Relaxed crystal structures

Ag3SbCl6 (C2/m), relaxed in r2SCAN:
{"group": "C2/m", "cell": {"a": 7.781, "b": 7.867, "c": 17.234, "beta": 99.21}, "sites": [["Ag", "4i", 0.7538, 0, 0.0067], ["Cl", "4g", 0, 0.2515, 0], ["Cl", "4i", 0.814, 0, 0.1765], ["Cl", "4i", 0.3019, 0, 0.1554], ["Ag", "8j", 0.0546, 0.2501, 0.16], ["Sb", "4i", 0.8138, 0, 0.3671], ["Cl", "8j", 1.112, 0.2746, 0.3261], ["Cl", "4i", 0.7563, 0, 0.4982]]}

Ag3AsCl6 (C2/m), relaxed in r2SCAN:
{"group": "C2/m", "cell": {"a": 7.795, "b": 7.717, "c": 16.796, "beta": 93.65}, "sites": [["Ag", "4i", 0.7512, 0, 0.0012], ["Cl", "4g", 0, 0.2512, 0], ["Cl", "4i", 0.7743, 0, 0.1734], ["Cl", "4i", 0.2694, 0, 0.1652], ["Ag", "8j", 0.0194, 0.2501, 0.1649], ["As", "4i", 0.7402, 0, 0.3655], ["Cl", "8j", 0.5596, 0.2175, 0.3404], ["Cl", "4i", 0.7402, 0, 0.4949]]}

Ag7Ge2Cl11 (C2/m), relaxed in r2SCAN:
{"group": "C2/m", "cell": {"a": 60.848, "b": 3.911, "c": 3.951, "beta": 92.82}, "sites": [["Ag", "2a", 0, 0, 0], ["Cl", "2d", 0, 0.5, 0.5], ["Cl", "4i", 0.0455, 0, 0.0345], ["Ag", "4i", 0.5454, 0, 0.5345], ["Ag", "4i", 0.0912, 0, 0.0693], ["Cl", "4i", 0.5908, 0, 0.5688], ["Cl", "4i", 0.1366, 0, 0.1041], ["Ag", "4i", 0.6361, 0, 0.6061], ["Ge", "4i", 0.1922, 0, 0.1774], ["Cl", "4i", 0.6855, 0, 0.6111], ["Cl", "4i", 0.2277, 0, 0.2345]]}

GeCl2 (Pnma), relaxed in r2SCAN:
{"group": "Pnma", "cell": {"a": 9.152, "b": 3.805, "c": 9.326}, "sites": [["Ge", "4c", 0.1915, 0.25, 0.0449], ["Cl", "4c", 0.164, 0.25, 0.4415], ["Cl", "4c", 0.0411, 0.25, 0.845]]}

Ag7Hg2Cl11 (C2/m), relaxed in r2SCAN:
{"group": "C2/m", "cell": {"a": 5.599, "b": 5.462, "c": 30.867, "beta": 94.09}, "sites": [["Ag", "2a", 0, 0, 0], ["Cl", "2b", 0, 0.5, 0], ["Cl", "4i", 0.0357, 0, 0.0907], ["Ag", "4i", 0.5353, 0, 0.0899], ["Ag", "4i", 0.0716, 0, 0.1822], ["Cl", "4i", 0.5707, 0, 0.1799], ["Cl", "4i", 0.1076, 0, 0.2728], ["Ag", "4i", 0.6086, 0, 0.2686], ["Cl", "4i", 0.5881, 0, 0.3619], ["Hg", "4i", 0.9253, 0, 0.4097], ["Cl", "4i", 0.2609, 0, 0.4577]]}

Ag3AsCl6 (P21), relaxed in r2SCAN:
{"group": "P2_1", "cell": {"a": 5.485, "b": 5.484, "c": 16.797, "beta": 92.71}, "sites": [["Ag", "2a", 0.2514, 0.25, 0.0013], ["Cl", "2a", 0.7513, 0.2502, -0.0001], ["Cl", "2a", 0.2756, 0.2511, 0.1733], ["Cl", "2a", 0.7704, 0.7477, 0.165], ["Ag", "2a", 0.7706, 0.2476, 0.1645], ["Ag", "2a", 0.2704, 0.7475, 0.1649], ["As", "2a", 0.2421, 0.1916, 0.3653], ["Cl", "2a", 0.278, 0.7972, 0.3403], ["Cl", "2a", 0.8443, 0.229, 0.3397], ["Cl", "2a", 0.2407, 0.1732, 0.4945]]}

Ag3AsCl6 (P21/m), relaxed in r2SCAN:
{"group": "P2_1/m", "cell": {"a": 3.999, "b": 7.471, "c": 17.079, "beta": 96.53}, "sites": [["Cl", "2a", 0, 0, 0], ["Ag", "2e", 0.5016, 0.25, -0.0001], ["Ag", "4f", 0.0779, -0.0014, 0.1625], ["Cl", "2e", 0.5547, 0.25, 0.1689], ["Cl", "2e", 0.6069, 0.75, 0.1689], ["As", "2e", 0.44, 0.25, 0.3879], ["Cl", "4f", 0.1367, 0.0233, 0.3365], ["Cl", "2e", 0.2522, 0.25, 0.5039]]}

Ag3BiCl6 (C2/m), relaxed in r2SCAN:
{"group": "C2/m", "cell": {"a": 7.75, "b": 7.816, "c": 16.832, "beta": 92.68}, "sites": [["Ag", "4i", 0.7512, 0, 0.0031], ["Cl", "4g", 0, 0.2509, 0], ["Cl", "4i", 0.7688, 0, 0.1765], ["Cl", "4i", 0.2641, 0, 0.1597], ["Ag", "8j", 0.015, 0.2505, 0.1642], ["Bi", "4i", 0.7659, 0, 0.3629], ["Cl", "8j", 0.5363, 0.2365, 0.3328], ["Cl", "4i", 0.7451, 0, 0.508]]}

Ag3BCl6 (C2/m), relaxed in r2SCAN:
{"group": "C2/m", "cell": {"a": 7.748, "b": 7.606, "c": 16.739, "beta": 93.77}, "sites": [["Ag", "4i", 0.7536, 0, 0.0058], ["Cl", "4g", 0, 0.2526, 0], ["Cl", "4i", 0.7832, 0, 0.179], ["Cl", "4i", 0.2695, 0, 0.1671], ["Ag", "8j", 0.026, 0.2563, 0.1663], ["B", "4i", 0.6033, 0, 0.3926], ["Cl", "8j", 0.5301, 0.199, 0.3514], ["Cl", "4i", 0.749, 0, 0.4762]]}

Ag7Hg2Cl11 (C2/m), relaxed in r2SCAN:
{"group": "C2/m", "cell": {"a": 64.222, "b": 3.875, "c": 3.941, "beta": 91.71}, "sites": [["Ag", "2a", 0, 0, 0], ["Cl", "2d", 0, 0.5, 0.5], ["Cl", "4i", 0.0435, 0, 0.0212], ["Ag", "4i", 0.5432, 0, 0.521], ["Ag", "4i", 0.0873, 0, 0.0421], ["Cl", "4i", 0.5864, 0, 0.5419], ["Cl", "4i", 0.1306, 0, 0.0596], ["Ag", "4i", 0.629, 0, 0.5575], ["Cl", "4i", 0.6736, 0, 0.525], ["Hg", "4i", 0.7016, 0, 0.9038], ["Cl", "4i", 0.7294, 0, 0.2861]]}

Ag3AsCl6 (C2/m), relaxed in r2SCAN:
{"group": "C2/m", "cell": {"a": 7.797, "b": 7.717, "c": 17, "beta": 99.76}, "sites": [["Ag", "2a", 0, 0, 0], ["Ag", "2b", 0, 0.5, 0], ["Cl", "4e", 0.25, 0.25, 0], ["Cl", "4i", 0.0633, 0, 0.1726], ["Cl", "4i", 0.564, 0, 0.1662], ["Ag", "8j", 0.3139, 0.2502, 0.165], ["As", "4i", 0.193, 0, 0.3653], ["Cl", "8j", 0.3613, 0.2176, 0.3406], ["Cl", "4i", 0.2571, 0, 0.4947]]}
